Relaxed structures from a DFT study of these cases:
- bis(ethylcyclopentadienyl)ruthenium adsorbed on a full inhibitor layer of acetic acid (bound by AcOH + OH* → C2H3O2* + H2O; 3.4 per nm²) on amorphous WO3 with 4.1 OH per nm² (a model of tungsten's native oxide)
- the reaction O-H* + Ru(EtCp)2 → O-Ru(EtCp)* + EtCpH (Ru(EtCp)2 = bis(ethylcyclopentadienyl)ruthenium) at a full inhibitor layer of acetic acid (bound by AcOH + OH* → C2H3O2* + H2O; 3.4 per nm²) on amorphous WO3 with 4.1 OH per nm² (a model of tungsten's native oxide)
- the reaction [C2H3O2]* + Ru(EtCp)2 → EtCp* + [C2H3O2]Ru(EtCp) (Ru(EtCp)2 = bis(ethylcyclopentadienyl)ruthenium) at a full inhibitor layer of acetic acid (bound by AcOH + OH* → C2H3O2* + H2O; 3.4 per nm²) on amorphous WO3 with 4.1 OH per nm² (a model of tungsten's native oxide)
- bis(ethylcyclopentadienyl)ruthenium adsorbed on a full inhibitor layer of acetic acid (bound by AcOH + OH* → C2H3O2* + H2O; 3.4 per nm²), less one molecule per cell, on amorphous WO3 with 4.1 OH per nm² (a model of tungsten's native oxide)
- the reaction O-H* + Ru(EtCp)2 → O-Ru(EtCp)* + EtCpH (Ru(EtCp)2 = bis(ethylcyclopentadienyl)ruthenium) at a full inhibitor layer of acetic acid (bound by AcOH + OH* → C2H3O2* + H2O; 3.4 per nm²), less one molecule per cell, on amorphous WO3 with 4.1 OH per nm² (a model of tungsten's native oxide)
- the reaction [C2H3O2]* + Ru(EtCp)2 → EtCp* + [C2H3O2]Ru(EtCp) (Ru(EtCp)2 = bis(ethylcyclopentadienyl)ruthenium) at a full inhibitor layer of acetic acid (bound by AcOH + OH* → C2H3O2* + H2O; 3.4 per nm²), less one molecule per cell, on amorphous WO3 with 4.1 OH per nm² (a model of tungsten's native oxide)

They can include metastable forms and reference structures, such as a clean host or a free molecule. Learned potentials proposed many of the starting structures, and made any amorphous part.

A slab (C22H32O79RuW24), relaxed in r2SCAN+rVV10 with the first 41 atoms held:
158
Lattice="13 0 0 -6.5 11.2583 0 0 0 32.5" pbc="T T F"
O 9.265 6.312 6
O 4.03 7.802 6.834
O 5.083 1.396 6.901
O 6.802 7.093 6.996
W 8.525 6.497 7.505
O 9.619 2.319 7.848
W 5.19 7.299 7.954
O -4.59 11.031 8.09
O 8.461 4.839 8.161
O -3.351 7.589 8.39
W 5.209 1.922 8.495
O -0.436 8.037 8.541
O 4.078 3.421 8.591
O 6.772 2.964 8.651
O 0 2.267 8.779
O 4.562 5.848 8.786
O 1.914 5.646 9.039
W 8.707 3.062 9.056
O 5.324 8.605 9.173
O 6.236 0.538 9.312
O -2.498 9.727 9.434
O 3.776 1.086 9.534
O 7.17 6.813 9.628
W -1.751 8.041 9.59
W 3.143 4.679 9.686
W -3.952 10.958 9.659
O -5.116 9.355 10.006
O -2.032 6.262 10.066
O 8.383 1.628 10.191
O 9.856 3.882 10.182
O 2.038 3.284 10.321
W 0.402 2.379 10.408
O 1.269 0.734 10.642
W 6.707 8.163 10.662
O -0.513 4.042 10.75
W 7.045 0.512 11.014
O 11.819 1.503 11.228
O 2.555 7.682 11.188
O 1.342 10.29 11.179
O 3.686 5.254 11.291
O -0.996 8.367 11.286
O 5.71 9.83 11.311
W -1.937 4.943 11.439
O 5.269 7.313 11.64
O 5.392 0.156 11.75
O -3.483 10.397 11.774
O 9.25 5.742 12.033
O 7.768 7.897 12.204
W 5.116 11.228 12.205
O -1.014 6.103 12.445
W 3.568 7.03 12.386
O 3.259 1.719 12.484
O 7.212 1.733 12.478
O 3.46 10.969 12.657
O 10.615 3.736 12.79
W 3.874 0.202 12.919
O 0.59 2.719 12.865
W -0.744 8.157 13.155
O 0.989 8.677 13.247
W 8.747 6.807 13.38
O 2.29 6.011 13.475
O -2.686 7.686 13.457
O 3.559 8.43 13.59
O -1.358 9.697 13.666
O 6.058 11.223 13.692
O 4.602 5.798 14.007
O 7.265 5.945 14.083
O 5.282 0.997 14.188
O 7.892 0.004 14.276
W 6.821 1.904 14.318
O 8.666 2.861 14.413
O 2.653 3.422 14.444
O 6.17 3.518 14.422
W 2.293 9.737 14.384
O -3.771 11.021 14.464
W 0.741 3.133 14.554
O 9.7 5.447 14.601
W 10.202 3.711 14.669
O 10.918 1.792 14.813
O -0.845 4.029 14.788
O -0.422 7.165 14.819
O -4.697 8.246 14.926
W 3.089 5.17 14.989
O 3.855 10.44 15.332
O 0.442 1.674 15.53
W 6.111 5.468 15.525
W -4.705 9.909 15.569
W 11.679 0.409 15.695
O 1.277 4.686 15.772
O 1.597 9.051 15.771
O 6.595 10.351 16.049
O 4.45 4.586 16.099
C -0.703 7.199 16.1
H -1.425 9.213 16.092
O 7.1 1.574 16.187
H 0.613 5.361 16.185
O 2.835 6.656 16.185
O 5.835 7.013 16.21
H -2.621 7.93 16.32
O 10.148 3.73 16.589
C -1.612 8.259 16.578
O 7.203 4.763 16.725
O -0.255 6.334 16.854
C 6.871 0.535 17.04
O -0.668 11.191 17.031
O -3.882 9.876 17.054
O 11.343 0.8 17.32
H 8.268 7.57 17.443
H 2.349 11.133 17.388
C 2.833 6.678 17.544
H 3.573 8.692 17.541
H -0.566 3.129 17.594
H -1.549 8.382 17.654
C 10.333 3.487 17.863
C 8.02 0.295 17.962
H 1.897 8.5 18.036
H 6.567 2.795 18.11
C 2.892 8.06 18.111
O 2.776 5.67 18.201
H -2.536 6.271 18.268
H 8.375 1.236 18.382
C -1.258 3.482 18.354
C 8.403 7.106 18.406
H 5.649 7.633 18.395
H 5.11 4.929 18.471
O 9.367 3.349 18.615
H -0.983 4.514 18.593
Ru 7.865 5.029 18.708
H 1.231 10.855 18.744
C -3.451 6.393 18.828
H 6.962 9.694 18.948
C 6.507 3.319 19.052
H -1.183 2.872 19.25
C 5.69 4.44 19.24
H 3.188 8.001 19.155
C 7.387 7.014 19.413
C 6.092 7.751 19.386
H 5.337 9.774 19.627
C 6.289 9.242 19.678
C 9.254 5.829 20.128
H 5.404 7.308 20.11
H 6.183 1.615 20.316
C 6.642 2.613 20.379
C 7.944 6.222 20.488
H 7.679 2.449 20.697
C 5.327 4.514 20.655
H 9.911 5.199 20.708
H 6.717 9.399 20.67
H 4.7 5.288 21.075
C 5.872 3.484 21.333
H 7.429 5.949 21.396
C 5.806 3.197 22.792
H 5.436 2.173 22.934
H 6.828 3.182 23.194
H 3.922 4.175 23.229
H 5.336 5.189 23.512
C 4.952 4.17 23.591
H 4.936 3.9 24.648

A slab (C15H22O79RuW24), relaxed in r2SCAN+rVV10 with the first 41 atoms held:
141
Lattice="13 0 0 -6.5 11.2583 0 0 0 32.5" pbc="T T F"
O 9.265 6.312 6
O 4.03 7.802 6.834
O 5.083 1.396 6.901
O 6.802 7.093 6.996
W 8.525 6.497 7.505
O 9.619 2.319 7.848
W 5.19 7.299 7.954
O -4.59 11.031 8.09
O 8.461 4.839 8.161
O -3.351 7.589 8.39
W 5.209 1.922 8.495
O -0.436 8.037 8.541
O 4.078 3.421 8.591
O 6.772 2.964 8.651
O 0 2.267 8.779
O 4.562 5.848 8.786
O 1.914 5.646 9.039
W 8.707 3.062 9.056
O 5.324 8.605 9.173
O 6.236 0.538 9.312
O -2.498 9.727 9.434
O 3.776 1.086 9.534
O 7.17 6.813 9.628
W -1.751 8.041 9.59
W 3.143 4.679 9.686
W -3.952 10.958 9.659
O -5.116 9.355 10.006
O -2.032 6.262 10.066
O 8.383 1.628 10.191
O 9.856 3.882 10.182
O 2.038 3.284 10.321
W 0.402 2.379 10.408
O 1.269 0.734 10.642
W 6.707 8.163 10.662
O -0.513 4.042 10.75
W 7.045 0.512 11.014
O 11.819 1.503 11.228
O 2.555 7.682 11.188
O 1.342 10.29 11.179
O 3.686 5.254 11.291
O -0.996 8.367 11.286
O 5.698 9.828 11.312
W -1.934 4.947 11.437
O 5.275 7.304 11.637
O 5.389 0.163 11.757
O -3.481 10.387 11.784
O 9.265 5.754 12.019
O 7.772 7.902 12.199
W 5.111 11.23 12.207
O -1.002 6.099 12.444
W 3.576 7.037 12.38
O 3.25 1.692 12.531
O 7.233 1.695 12.501
O 3.455 10.975 12.676
O 0.565 2.719 12.846
O 10.599 3.731 12.778
W 3.878 0.173 12.942
W -0.734 8.152 13.16
O 0.994 8.701 13.263
W 8.752 6.81 13.372
O 2.287 6.023 13.457
O -2.668 7.671 13.462
O 3.576 8.437 13.581
O -1.36 9.686 13.671
O 6.069 11.225 13.68
O 4.602 5.807 13.999
O 7.267 5.925 14.037
O 5.299 0.96 14.216
W 6.826 1.889 14.33
O 7.915 0.019 14.379
O 8.653 2.837 14.413
O 2.624 3.425 14.4
O 6.141 3.483 14.357
W 2.319 9.739 14.398
W 0.718 3.134 14.536
O -3.749 10.966 14.503
O 9.678 5.429 14.595
W 10.19 3.698 14.653
O 10.929 1.787 14.781
O -0.862 4.038 14.782
O -0.404 7.168 14.828
O -4.702 8.208 14.913
W 3.05 5.165 14.971
O 3.889 10.442 15.339
W 6.074 5.477 15.447
O 0.452 1.675 15.518
W -4.696 9.855 15.6
W 11.703 0.426 15.69
O 1.269 4.67 15.771
O 1.676 9.004 15.782
O 4.408 4.573 16.047
O 6.614 10.358 16.044
C -0.733 7.128 16.097
H -1.63 9.059 16.125
H 0.61 5.363 16.207
O 2.841 6.649 16.165
O 5.915 6.987 16.238
O 7.093 1.676 16.314
H -2.721 7.671 16.331
O 10.113 3.694 16.567
O 7.023 4.544 16.619
C -1.743 8.084 16.589
O -0.407 10.957 16.718
O -0.235 6.283 16.842
C 7.001 0.445 16.95
O -3.884 9.803 17.093
O 11.37 0.857 17.306
H 2.404 10.881 17.288
H 4.062 8.516 17.366
C 2.963 6.689 17.519
H -1.683 8.183 17.669
C 8.138 0.138 17.872
H 4.247 0.826 17.916
C 10.074 3.519 17.86
C 3.342 8.04 18.029
H -0.85 3.168 18.108
Ru 6.87 3.191 18.144
H 3.98 3.618 18.127
H 2.442 8.654 18.053
O 2.771 5.716 18.201
H 8.592 1.021 18.308
O 9.024 3.231 18.434
H -1.372 4.798 18.497
C -1.645 3.743 18.584
H 1.292 10.713 18.645
C 4.831 3.433 18.759
C 4.557 0.873 18.962
H 3.74 7.941 19.036
H 5.217 0.02 19.128
C 5.275 2.153 19.223
H 5.623 5.495 19.155
C 5.682 4.431 19.337
H -1.744 3.46 19.627
H 2.643 1.599 19.694
H -3.709 11.096 19.655
C 3.325 0.764 19.866
C 6.403 2.357 20.076
C 6.66 3.769 20.145
H 6.97 1.58 20.568
H 7.467 4.244 20.683
H 3.606 0.773 20.921

A slab (C8H14O79W24), relaxed in r2SCAN+rVV10 with the first 41 atoms held:
125
Lattice="13 0 0 -6.5 11.2583 0 0 0 27.5" pbc="T T F"
O 9.265 6.312 6
O 4.03 7.802 6.834
O 5.083 1.396 6.901
O 6.802 7.093 6.995
W 8.525 6.497 7.505
O 9.619 2.319 7.848
W 5.19 7.299 7.954
O -4.59 11.031 8.09
O 8.461 4.839 8.161
O -3.351 7.589 8.39
W 5.209 1.922 8.495
O -0.436 8.037 8.541
O 4.078 3.421 8.591
O 6.772 2.964 8.651
O 0 2.267 8.779
O 4.562 5.848 8.786
O 1.914 5.646 9.039
W 8.707 3.062 9.056
O 5.324 8.605 9.173
O 6.236 0.538 9.312
O -2.498 9.727 9.434
O 3.776 1.086 9.534
O 7.17 6.813 9.628
W -1.751 8.041 9.59
W 3.143 4.679 9.686
W -3.952 10.958 9.659
O -5.116 9.355 10.006
O -2.032 6.262 10.066
O 8.383 1.628 10.191
O 9.856 3.882 10.182
O 2.038 3.284 10.321
W 0.402 2.379 10.407
O 1.269 0.734 10.642
W 6.707 8.163 10.662
O -0.513 4.042 10.75
W 7.045 0.512 11.014
O 11.819 1.503 11.228
O 2.555 7.682 11.188
O 1.342 10.29 11.179
O 3.686 5.254 11.291
O -0.996 8.367 11.286
O 5.699 9.825 11.311
W -1.933 4.95 11.435
O 5.273 7.309 11.643
O 5.381 0.164 11.747
O -3.487 10.377 11.769
O 9.264 5.746 12.024
O 7.784 7.899 12.192
W 5.113 11.227 12.209
O -1.003 6.102 12.445
W 3.575 7.039 12.381
O 3.228 1.686 12.522
O 7.233 1.689 12.499
O 3.46 10.97 12.679
O 10.602 3.737 12.779
W 3.866 0.17 12.927
O 0.595 2.745 12.863
W -0.729 8.155 13.16
O 0.995 8.685 13.273
W 8.75 6.803 13.376
O 2.308 6.004 13.481
O -2.679 7.665 13.469
O 3.564 8.425 13.592
O -1.363 9.687 13.662
O 6.075 11.216 13.68
O 4.618 5.807 14.004
O 7.203 5.953 13.984
O 5.269 0.971 14.198
W 6.8 1.884 14.33
O 6.149 3.501 14.349
O 8.665 2.809 14.425
W 2.318 9.742 14.429
O 1.389 11.253 14.355
O 2.66 3.418 14.462
O -3.759 10.949 14.482
W 0.736 3.148 14.555
O 9.643 5.403 14.599
W 10.192 3.671 14.651
O 10.938 1.778 14.761
O -0.858 4.033 14.787
O -0.426 7.174 14.829
O -4.719 8.19 14.913
W 3.076 5.169 14.996
W 6.077 5.477 15.431
O 3.883 10.446 15.35
O 0.452 1.68 15.515
W -4.704 9.845 15.589
W 11.707 0.427 15.696
O 1.273 4.716 15.744
O 1.659 9.009 15.806
O 4.481 4.585 16.081
C -0.719 7.158 16.107
H -1.562 9.116 16.147
O 6.609 10.359 16.05
O 7.041 1.661 16.212
H 0.603 5.412 16.188
O 2.88 6.641 16.186
O 5.918 6.983 16.203
H -2.676 7.753 16.412
O 7.336 4.683 16.47
O 10.192 3.643 16.587
C -1.679 8.148 16.626
O -0.229 6.294 16.837
O -0.361 11.022 16.991
C 6.919 0.664 17.13
H 8.102 4.931 17.105
O -3.884 9.791 17.07
O 11.369 0.877 17.302
H 4.077 8.472 17.468
C 2.921 6.68 17.562
C 10.203 4.323 17.721
H -1.579 8.253 17.702
H 8.879 0.815 17.928
O 9.306 5.116 17.983
H 2.419 8.674 18.03
H -0.728 4.226 18.142
C 3.297 8.027 18.083
O 2.674 5.706 18.215
C 7.846 0.867 18.284
C -1.673 4.002 18.637
H 7.701 1.867 18.697
H -1.683 2.928 18.835
H 7.674 0.112 19.045
H 3.618 7.927 19.116
H -1.756 4.573 19.556

A slab (C13H20O77W24), relaxed in r2SCAN+rVV10 with the first 41 atoms held:
134
Lattice="13 0 0 -6.5 11.2583 0 0 0 32.5" pbc="T T F"
O 9.265 6.312 6
O 4.03 7.802 6.834
O 5.083 1.396 6.901
O 6.802 7.093 6.996
W 8.525 6.497 7.505
O 9.619 2.319 7.848
W 5.19 7.299 7.954
O -4.59 11.031 8.09
O 8.461 4.839 8.161
O -3.351 7.589 8.39
W 5.209 1.922 8.495
O -0.436 8.037 8.541
O 4.078 3.421 8.591
O 6.772 2.964 8.651
O 0 2.267 8.779
O 4.562 5.848 8.786
O 1.914 5.646 9.039
W 8.707 3.062 9.056
O 5.324 8.605 9.173
O 6.236 0.538 9.312
O -2.498 9.727 9.434
O 3.776 1.086 9.534
O 7.17 6.813 9.628
W -1.751 8.041 9.59
W 3.143 4.679 9.686
W -3.952 10.958 9.659
O -5.116 9.355 10.006
O -2.032 6.262 10.066
O 8.383 1.628 10.191
O 9.856 3.882 10.182
O 2.038 3.284 10.321
W 0.402 2.379 10.408
O 1.269 0.734 10.642
W 6.707 8.163 10.662
O -0.513 4.042 10.75
W 7.045 0.512 11.014
O 11.819 1.503 11.228
O 2.555 7.682 11.188
O 1.342 10.29 11.179
O 3.686 5.254 11.291
O -0.996 8.367 11.286
O 5.678 9.821 11.301
W -1.937 4.942 11.429
O 5.275 7.312 11.646
O 5.362 0.17 11.732
O -3.503 10.338 11.76
O 9.263 5.732 11.999
O 7.792 7.9 12.191
W 5.092 11.226 12.193
O -1.001 6.086 12.443
W 3.579 7.05 12.384
O 3.184 1.643 12.545
O 7.297 1.618 12.536
O 3.444 10.985 12.697
O 0.615 2.765 12.81
O 10.565 3.715 12.777
W 3.858 0.132 12.909
W -0.717 8.149 13.153
O 0.994 8.717 13.29
W 8.758 6.783 13.358
O -2.668 7.643 13.446
O 2.286 6.024 13.484
O 3.558 8.434 13.594
O 6.081 11.233 13.645
O -1.369 9.67 13.665
O 7.181 5.943 13.921
O 4.6 5.809 13.965
O 5.262 0.935 14.164
W 6.758 1.866 14.37
O 2.682 3.434 14.445
O 6.14 3.493 14.408
O 7.894 0.021 14.479
O 8.64 2.768 14.54
W 0.75 3.147 14.509
W 2.324 9.763 14.462
O -3.712 10.876 14.505
W 10.183 3.641 14.644
O 9.621 5.374 14.576
O 10.942 1.765 14.784
O -0.855 4.001 14.759
O -0.413 7.158 14.82
O -4.674 8.102 14.937
W 3.061 5.187 14.981
O 0.505 1.658 15.437
W 6.065 5.561 15.394
O 3.916 10.432 15.361
W -4.662 9.765 15.593
W 11.77 0.401 15.654
O 1.269 4.694 15.731
O 1.675 8.996 15.827
O 6.645 10.288 15.952
O 4.49 4.665 16.078
C -0.7 7.148 16.096
O 5.865 7.102 16.081
H 0.603 5.382 16.178
O 2.833 6.639 16.191
H -1.509 9.124 16.159
H -2.65 7.773 16.352
H 4.527 2.447 16.465
O 7.358 4.873 16.469
C 6.704 1.789 16.601
O 10.233 3.671 16.591
C -1.656 8.145 16.612
C 5.244 1.73 16.829
H 7.193 2.745 16.805
O -0.221 6.284 16.833
H 9.256 1.097 16.944
H 8.179 5.117 17.043
O -3.911 9.719 17.115
C 7.244 0.639 17.341
O 11.602 0.844 17.285
C 4.969 0.592 17.535
H 3.921 8.5 17.487
C 2.871 6.634 17.566
H 2.525 10.735 17.585
C 8.684 0.511 17.664
C 10.248 4.412 17.683
H -1.6 8.211 17.694
H 3.986 0.263 17.839
O 9.399 5.279 17.87
C -0.301 11.181 17.852
C 3.228 7.967 18.135
H -0.712 4.323 18.213
O 2.631 5.64 18.19
H 2.312 8.556 18.21
H -0.212 10.287 18.457
C -1.679 4.077 18.655
H -1.687 3 18.831
C 8.979 1.034 19.075
H 3.644 7.825 19.13
H 8.678 2.081 19.172
H 10.043 0.951 19.3
H -1.813 4.632 19.578
H 8.419 0.466 19.819

A molecule (C9H12O2Ru), relaxed in r2SCAN+rVV10:
24
C9H12O2Ru
C 3.481 1.648 -2.243
C 2.305 1.331 -1.381
O 1.122 1.489 -1.828
O 2.46 0.915 -0.189
H 4.397 1.264 -1.803
H 3.555 2.733 -2.341
H 3.326 1.243 -3.241
Ru 0.336 0.864 0.057
C -1.751 0.507 0.068
C -1.025 -0.612 0.612
C -1.05 -2.01 0.095
C -2.185 -2.823 0.727
C -0.329 -0.156 1.789
C -0.559 1.241 1.92
C -1.44 1.652 0.851
H -2.362 0.486 -0.822
H -1.168 -1.989 -0.992
H -0.089 -2.488 0.303
H -3.154 -2.37 0.512
H -2.072 -2.868 1.811
H -2.192 -3.843 0.342
H 0.311 -0.761 2.413
H -0.133 1.889 2.671
H -1.783 2.66 0.67
